Relaxed crystal structures

BiIrS3 (Pnma), relaxed in r2SCAN+rVV10:
{"group": "Pnma", "cell": {"a": 8.53, "b": 3.712, "c": 12.632}, "sites": [["Ir", "4c", 0.169, 0.25, 0.0459], ["Bi", "4c", 0.5195, 0.75, 0.1734], ["S", "4c", 0.0089, 0.75, 0.0988], ["S", "4c", 0.3301, 0.75, 0.9945], ["S", "4c", 0.3023, 0.25, 0.2079]]}

BiHfS3Cl (Pnma), relaxed in r2SCAN+rVV10:
{"group": "Pnma", "cell": {"a": 12.581, "b": 3.789, "c": 13.073}, "sites": [["Hf", "4c", 0.1105, 0.25, 0.0711], ["Bi", "4c", 0.3364, 0.75, 0.1839], ["S", "4c", 0.9761, 0.75, 0.1125], ["S", "4c", 0.2319, 0.75, 0.0087], ["S", "4c", 0.1912, 0.25, 0.2416], ["Cl", "4c", 0.4718, 0.25, 0.1083]]}

BiHfS3Cl (Pnma), relaxed in r2SCAN+rVV10:
{"group": "Pnma", "cell": {"a": 12.963, "b": 3.774, "c": 12.029}, "sites": [["Hf", "4c", 0.0744, 0.25, 0.1123], ["Bi", "4c", 0.195, 0.75, 0.3437], ["S", "4c", 0.1122, 0.75, 0.9704], ["S", "4c", 0.0158, 0.75, 0.2427], ["S", "4c", 0.2495, 0.25, 0.1877], ["Cl", "4c", 0.1107, 0.25, 0.4807]]}

CsBiHf2S6 (Pnma), relaxed in r2SCAN+rVV10:
{"group": "Pnma", "cell": {"a": 17.7, "b": 3.752, "c": 15.621}, "sites": [["Cs", "4c", 0.6438, 0.25, 0.0791], ["Hf", "4c", 0.0791, 0.25, 0.0496], ["Hf", "4c", 0.2258, 0.75, 0.1702], ["Bi", "4c", 0.4113, 0.25, 0.2288], ["S", "4c", 0.9854, 0.75, 0.0953], ["S", "4c", 0.1294, 0.25, 0.2006], ["S", "4c", 0.287, 0.75, 0.3026], ["S", "4c", 0.1664, 0.75, 0.0095], ["S", "4c", 0.3092, 0.25, 0.1064], ["S", "4c", 0.4841, 0.75, 0.1471]]}

Rb2Bi2Hf3S10 (P42/m), relaxed in r2SCAN+rVV10:
{"group": "P4_2/m", "cell": {"a": 16.349, "c": 3.801}, "sites": [["Rb", "4j", 0.2002, 0.0243, 0.5], ["Hf", "2d", 0.5, 0, 0], ["Hf", "4j", 0.4046, 0.1749, 0.5], ["Bi", "4j", 0.229, 0.286, 0], ["S", "4j", 0.5103, 0.1585, 0], ["S", "4j", 0.3637, 0.3133, 0.5], ["S", "4j", 0.3973, 0.009, 0.5], ["S", "4j", 0.3, 0.1459, 0], ["S", "4j", 0.1312, 0.2234, 0.5]]}

Rb2Bi2Hf3S10 (C2/m), relaxed in r2SCAN+rVV10:
{"group": "C2/m", "cell": {"a": 33.055, "b": 3.796, "c": 8.19, "beta": 110.33}, "sites": [["Hf", "2a", 0, 0, 0], ["Hf", "4i", 0.591, 0, 0.9552], ["Bi", "4i", 0.196, 0, 0.9889], ["S", "4i", 0.042, 0, 0.7908], ["S", "4i", 0.6377, 0, 0.7776], ["S", "4i", 0.5488, 0, 0.1695], ["S", "4i", 0.1366, 0, 0.1511], ["S", "4i", 0.7467, 0, 0.2142], ["Rb", "4i", 0.317, 0, 0.515]]}

CsBiHf2S6 (C2/m), relaxed in r2SCAN+rVV10:
{"group": "C2/m", "cell": {"a": 16.878, "b": 3.771, "c": 19.812, "beta": 97.4}, "sites": [["Cs", "4i", 0.9894, 0, 0.6878], ["Hf", "4i", 0.2505, 0, 0.9212], ["Hf", "4i", 0.7377, 0, 0.7581], ["Bi", "4i", 0.2431, 0, 0.5855], ["S", "4i", 0.6654, 0, 0.9646], ["S", "4i", 0.1582, 0, 0.8085], ["S", "4i", 0.6482, 0, 0.6505], ["S", "4i", 0.8295, 0, 0.8749], ["S", "4i", 0.3245, 0, 0.7195], ["S", "4i", 0.8428, 0, 0.5453]]}

Bi2CuHf4S11Cl (P21/m), relaxed in r2SCAN+rVV10:
{"group": "P2_1/m", "cell": {"a": 19.075, "b": 3.714, "c": 12.248, "beta": 88.97}, "sites": [["Cu", "2e", 0.1787, 0.25, 0.8703], ["Hf", "2e", 0.0405, 0.75, 0.1174], ["Hf", "2e", 0.1384, 0.25, 0.3353], ["Hf", "2e", 0.4589, 0.25, 0.6109], ["Hf", "2e", 0.3715, 0.75, 0.8347], ["Bi", "2e", 0.2039, 0.75, 0.5775], ["Bi", "2e", 0.2869, 0.25, 0.0813], ["S", "2e", 0.0779, 0.25, 0.9779], ["S", "2e", 0.165, 0.75, 0.1867], ["S", "2e", 0.2522, 0.25, 0.4017], ["S", "2e", 0.0101, 0.25, 0.2446], ["S", "2e", 0.0908, 0.75, 0.4569], ["S", "2e", 0.1429, 0.25, 0.6988], ["S", "2e", 0.4214, 0.75, 0.4806], ["S", "2e", 0.3371, 0.25, 0.6996], ["S", "2e", 0.2478, 0.75, 0.9141], ["S", "2e", 0.492, 0.75, 0.7434], ["S", "2e", 0.4066, 0.25, 0.9648], ["Cl", "2e", 0.3543, 0.75, 0.2001]]}

Bi2CuHf4S11Cl (P21/m), relaxed in PBEsol:
{"group": "P2_1/m", "cell": {"a": 19.225, "b": 3.68, "c": 12.222, "beta": 88.7}, "sites": [["Cu", "2e", 0.1761, 0.25, 0.8648], ["Hf", "2e", 0.0412, 0.75, 0.1142], ["Hf", "2e", 0.1388, 0.25, 0.3284], ["Hf", "2e", 0.4565, 0.25, 0.6074], ["Hf", "2e", 0.3661, 0.75, 0.8253], ["Bi", "2e", 0.2023, 0.75, 0.5709], ["Bi", "2e", 0.283, 0.25, 0.0731], ["S", "2e", 0.0775, 0.25, 0.9742], ["S", "2e", 0.1653, 0.75, 0.1794], ["S", "2e", 0.2512, 0.25, 0.3963], ["S", "2e", 0.0114, 0.25, 0.2426], ["S", "2e", 0.0908, 0.75, 0.4496], ["S", "2e", 0.1406, 0.25, 0.6939], ["S", "2e", 0.4225, 0.75, 0.4751], ["S", "2e", 0.3335, 0.25, 0.6886], ["S", "2e", 0.2436, 0.75, 0.9048], ["S", "2e", 0.4874, 0.75, 0.741], ["S", "2e", 0.4009, 0.25, 0.9547], ["Cl", "2e", 0.3513, 0.75, 0.1912]]}

Bi6CuZr6S19Cl5 (P21/m), relaxed in r2SCAN+rVV10:
{"group": "P2_1/m", "cell": {"a": 12.865, "b": 11.405, "c": 12.174, "beta": 89.19}, "sites": [["Cu", "2e", 0.136, 0.25, 0.6512], ["Zr", "2e", 0.0783, 0.25, 0.1159], ["Zr", "4f", 0.0791, 0.5812, 0.1088], ["Zr", "2e", 0.4245, 0.75, 0.6128], ["Zr", "4f", 0.4249, 0.0834, 0.6116], ["Bi", "2e", 0.1967, 0.75, 0.3352], ["Bi", "4f", 0.188, 0.0892, 0.354], ["Bi", "2e", 0.3136, 0.25, 0.8555], ["Bi", "4f", 0.2977, 0.5846, 0.844], ["S", "2e", 0.1127, 0.75, 0.9677], ["S", "4f", 0.1147, 0.0847, 0.9698], ["S", "2e", 0.0121, 0.75, 0.2414], ["S", "4f", 0.0148, 0.0811, 0.2417], ["S", "2e", 0.2516, 0.25, 0.1929], ["S", "4f", 0.2515, 0.5867, 0.1847], ["S", "2e", 0.3859, 0.25, 0.471], ["S", "4f", 0.3863, 0.5839, 0.4723], ["S", "2e", 0.4871, 0.25, 0.7413], ["S", "4f", 0.4797, 0.582, 0.7429], ["S", "2e", 0.2451, 0.75, 0.6927], ["S", "4f", 0.2456, 0.0904, 0.6907], ["S", "2e", 0.0975, 0.25, 0.474], ["Cl", "4f", 0.1118, 0.5844, 0.482], ["Cl", "2e", 0.3878, 0.75, 0.9722], ["Cl", "4f", 0.3922, 0.0809, 0.9801]]}

AgBi6Zr6S19Cl5 (P21/m), relaxed in r2SCAN+rVV10:
{"group": "P2_1/m", "cell": {"a": 12.759, "b": 11.412, "c": 12.584, "beta": 89.27}, "sites": [["Ag", "2e", 0.1152, 0.25, 0.635], ["Zr", "2e", 0.0816, 0.25, 0.109], ["Zr", "4f", 0.0874, 0.5808, 0.0988], ["Zr", "2e", 0.4243, 0.75, 0.6095], ["Zr", "4f", 0.4241, 0.0829, 0.6071], ["Bi", "2e", 0.2102, 0.75, 0.3167], ["Bi", "4f", 0.1901, 0.0888, 0.3402], ["Bi", "2e", 0.3123, 0.25, 0.8434], ["Bi", "4f", 0.3022, 0.5857, 0.8358], ["S", "2e", 0.116, 0.75, 0.9622], ["S", "4f", 0.1141, 0.0871, 0.9654], ["S", "2e", 0.0265, 0.75, 0.2274], ["S", "4f", 0.0187, 0.0779, 0.2287], ["S", "2e", 0.2556, 0.25, 0.185], ["S", "4f", 0.2613, 0.5839, 0.1734], ["S", "2e", 0.3833, 0.25, 0.4723], ["S", "4f", 0.3854, 0.5844, 0.4733], ["S", "2e", 0.4869, 0.25, 0.7326], ["S", "4f", 0.4831, 0.5825, 0.7344], ["S", "2e", 0.245, 0.75, 0.6895], ["S", "4f", 0.2464, 0.084, 0.689], ["S", "2e", 0.0893, 0.25, 0.4452], ["Cl", "4f", 0.1114, 0.5879, 0.4596], ["Cl", "2e", 0.395, 0.75, 0.9597], ["Cl", "4f", 0.3955, 0.0831, 0.9647]]}

Bi6CuHf6S19Cl5 (P21/m), relaxed in r2SCAN+rVV10:
{"group": "P2_1/m", "cell": {"a": 12.834, "b": 11.321, "c": 12.148, "beta": 89.04}, "sites": [["Cu", "2e", 0.1361, 0.25, 0.6502], ["Hf", "2e", 0.0767, 0.25, 0.1156], ["Hf", "4f", 0.0771, 0.5811, 0.1089], ["Hf", "2e", 0.4252, 0.75, 0.6126], ["Hf", "4f", 0.4258, 0.0836, 0.6109], ["Bi", "2e", 0.1988, 0.75, 0.3321], ["Bi", "4f", 0.1888, 0.089, 0.3526], ["Bi", "2e", 0.3122, 0.25, 0.8546], ["Bi", "4f", 0.2969, 0.5846, 0.8432], ["S", "2e", 0.1114, 0.75, 0.9684], ["S", "4f", 0.1137, 0.0846, 0.9702], ["S", "2e", 0.0121, 0.75, 0.2404], ["S", "4f", 0.0142, 0.0812, 0.2405], ["S", "2e", 0.2502, 0.25, 0.1896], ["S", "4f", 0.2502, 0.5861, 0.1806], ["S", "2e", 0.3869, 0.25, 0.471], ["S", "4f", 0.387, 0.5839, 0.4726], ["S", "2e", 0.4868, 0.25, 0.7393], ["S", "4f", 0.4798, 0.5819, 0.7411], ["S", "2e", 0.2461, 0.75, 0.6903], ["S", "4f", 0.2468, 0.0894, 0.6884], ["S", "2e", 0.097, 0.25, 0.4728], ["Cl", "4f", 0.1115, 0.5851, 0.4805], ["Cl", "2e", 0.3888, 0.75, 0.9711], ["Cl", "4f", 0.3929, 0.0811, 0.9788]]}

Bi6CuZr6S19Cl5 (Pmn21), relaxed in r2SCAN+rVV10:
{"group": "Pmn2_1", "cell": {"a": 11.415, "b": 12.85, "c": 12.19}, "sites": [["Cu", "2a", 0, 0.8867, 0.648], ["Zr", "2a", 0, 0.829, 0.1152], ["Zr", "4b", 0.3336, 0.8312, 0.1109], ["Zr", "2a", 0, 0.3238, 0.3871], ["Zr", "4b", 0.1689, 0.6771, 0.8906], ["Bi", "2a", 0, 0.0625, 0.8478], ["Bi", "4b", 0.1589, 0.9387, 0.3583], ["Bi", "2a", 0, 0.555, 0.6562], ["Bi", "4b", 0.3335, 0.5522, 0.6609], ["S", "2a", 0, 0.1332, 0.4685], ["S", "4b", 0.165, 0.8669, 0.9712], ["S", "2a", 0, 0.2365, 0.7389], ["S", "4b", 0.1702, 0.7672, 0.2401], ["S", "2a", 0, 0.0021, 0.1996], ["S", "4b", 0.3399, 0.0065, 0.1875], ["S", "2a", 0, 0.8419, 0.4713], ["S", "2a", 0, 0.6388, 0.0283], ["S", "4b", 0.3338, 0.6387, 0.0284], ["S", "2a", 0, 0.7389, 0.756], ["S", "4b", 0.3332, 0.7344, 0.7568], ["S", "2a", 0, 0.5027, 0.3135], ["S", "4b", 0.1633, 0.5001, 0.8113], ["Cl", "4b", 0.3359, 0.855, 0.4834], ["Cl", "2a", 0, 0.3649, 0.0246], ["Cl", "4b", 0.1697, 0.6363, 0.5225]]}

Bi6CuZr6S19Cl5 (Pmn21), relaxed in r2SCAN+rVV10:
{"group": "Pmn2_1", "cell": {"a": 11.407, "b": 13.026, "c": 12.216}, "sites": [["Cu", "2a", 0, 0.9966, 0.5772], ["Zr", "2a", 0, 0.8254, 0.1115], ["Zr", "4b", 0.334, 0.8266, 0.1092], ["Zr", "2a", 0, 0.3322, 0.3898], ["Zr", "4b", 0.1668, 0.6742, 0.8891], ["Bi", "2a", 0, 0.0628, 0.8474], ["Bi", "4b", 0.1594, 0.9289, 0.3538], ["Bi", "2a", 0, 0.5547, 0.6609], ["Bi", "4b", 0.3329, 0.5529, 0.6592], ["S", "2a", 0, 0.1393, 0.4657], ["S", "4b", 0.166, 0.863, 0.9701], ["S", "2a", 0, 0.2359, 0.7403], ["S", "4b", 0.1686, 0.7611, 0.2383], ["S", "2a", 0, -0.0045, 0.1979], ["S", "4b", 0.3363, -0.0002, 0.1883], ["S", "2a", 0, 0.8496, 0.48], ["S", "2a", 0, 0.6366, 0.0288], ["S", "4b", 0.3323, 0.6358, 0.03], ["S", "2a", 0, 0.7332, 0.7581], ["S", "4b", 0.335, 0.7303, 0.7589], ["S", "2a", 0, 0.5046, 0.3126], ["S", "4b", 0.1655, 0.4987, 0.8117], ["Cl", "4b", 0.3374, 0.8564, 0.4841], ["Cl", "2a", 0, 0.365, 0.0239], ["Cl", "4b", 0.1691, 0.6365, 0.5238]]}

LiBi6Zr6S19Cl5 (Pmn21), no spin, relaxed in r2SCAN+rVV10:
{"group": "Pmn2_1", "cell": {"a": 11.416, "b": 12.836, "c": 12.439}, "sites": [["Li", "2a", 0, 0.8783, 0.6393], ["Zr", "2a", 0, 0.83, 0.1115], ["Zr", "4b", 0.3334, 0.8315, 0.1069], ["Zr", "2a", 0, 0.3261, 0.3897], ["Zr", "4b", 0.169, 0.6715, 0.8961], ["Bi", "2a", 0, 0.0651, 0.8408], ["Bi", "4b", 0.1583, 0.9362, 0.3515], ["Bi", "2a", 0, 0.5467, 0.6672], ["Bi", "4b", 0.3333, 0.5507, 0.6678], ["S", "2a", 0, 0.134, 0.4672], ["S", "4b", 0.1651, 0.8645, 0.9699], ["S", "2a", 0, 0.2374, 0.7328], ["S", "4b", 0.1706, 0.7664, 0.2334], ["S", "2a", 0, 0.0021, 0.1956], ["S", "4b", 0.3382, 0.0042, 0.187], ["S", "2a", 0, 0.8386, 0.4577], ["S", "2a", 0, 0.6364, 0.031], ["S", "4b", 0.3354, 0.6368, 0.03], ["S", "2a", 0, 0.7283, 0.7645], ["S", "4b", 0.3318, 0.7317, 0.7635], ["S", "2a", 0, 0.505, 0.3169], ["S", "4b", 0.1663, 0.4945, 0.8176], ["Cl", "4b", 0.3348, 0.8528, 0.4748], ["Cl", "2a", 0, 0.3635, 0.036], ["Cl", "4b", 0.1659, 0.636, 0.536]]}
